Relaxed point defects in FeRhNi2 (P4/mmm)

Each is one defect in a periodic cell, named by the atoms that it adds and removes. Nearby atoms may have rearranged, and its site needn't be the most stable one. Unless it was free, the lattice is the bulk crystal's, which may come from another functional.

One interstitial H atom (Fe9HNi18Rh9, net moment 49.6 μB), relaxed in r2SCAN with the lattice free:
37
Lattice="7.1959 -3.5967 -0.0008 0.0025 7.1976 -3.6911 3.6002 7.1988 3.6909" pbc="T T T"
Ni 7.212 1.816 -1.86
Ni 1.817 3.615 -1.861
Ni 5.415 3.612 -1.86
Ni 3.617 5.412 -1.861
Ni 7.181 5.411 -1.86
Ni 1.817 7.178 -1.86
Ni 5.415 7.21 -1.859
H 1.817 9.009 -1.858
Ni 3.648 9.009 -1.857
Rh 5.412 -1.789 -0.017
Fe 3.623 0.003 -0.027
Fe 7.202 0.023 -0.027
Rh 1.816 1.812 -0.035
Rh 5.411 1.813 -0.016
Fe 3.623 3.622 -0.027
Fe 7.204 3.601 0.001
Rh 1.815 5.41 -0.013
Rh 5.416 5.41 -0.011
Rh 9.011 5.41 0.008
Fe 3.625 7.199 0.001
Fe 7.204 7.22 0.001
Rh 5.414 9.011 -0.009
Rh 9.011 9.01 -0.01
Fe 3.624 10.819 0.002
Fe 7.215 10.81 -0.013
Rh 5.418 12.61 -0.017
Ni 7.209 1.811 1.834
Ni 1.814 3.641 1.835
Ni 5.412 3.61 1.834
Ni 9.01 3.608 1.835
Ni 3.614 5.407 1.833
Ni 7.21 5.409 1.834
Ni 5.415 7.209 1.831
Ni 9.012 7.213 1.834
Ni 3.615 9.009 1.833
Ni 7.216 9.013 1.831
Fe 3.606 7.199 3.664
